Relaxed structures from a DFT study of gaseous MoClBr; name: bromochloromolybdenum

They can include metastable forms and fragments. An ion may have rearranged or come apart. Learned potentials proposed many of the starting structures.

The neutral form of MoClBr (1 Br, 1 Cl and 1 Mo atoms, quintet), relaxed in ωB97X-D3(BJ):
3
pbc="F F F"
Mo -0.425 0.345 -0.355
Cl -1.003 -1.843 -0.302
Br 1.428 1.497 0.657

The cation of MoClBr (1 Br, 1 Cl and 1 Mo atoms, charge +1, quartet), relaxed in ωB97X-D3(BJ):
3
pbc="F F F"
Mo -0.398 0.365 -0.368
Cl -0.984 -1.714 -0.323
Br 1.383 1.35 0.691

The anion of MoClBr (1 Br, 1 Cl and 1 Mo atoms, charge -1, sextet), relaxed in ωB97X-D3(BJ):
3
pbc="F F F"
Mo -0.025 -0.039 -0.009
Cl -1.363 -2.014 -0.463
Br 1.388 2.052 0.472
